Relaxed crystal structures

Rb2SnCl4 (Fmm2), relaxed in r2SCAN+rVV10:
{"group": "Fmm2", "cell": {"a": 16.493, "b": 8.633, "c": 6.898}, "sites": [["Rb", "8d", 0.361, 0, 0.02], ["Sn", "4a", 0, 0, -0.0105], ["Cl", "8c", 0, 0.2021, 0.2624], ["Cl", "8d", 0.1679, 0, 0.0192]]}
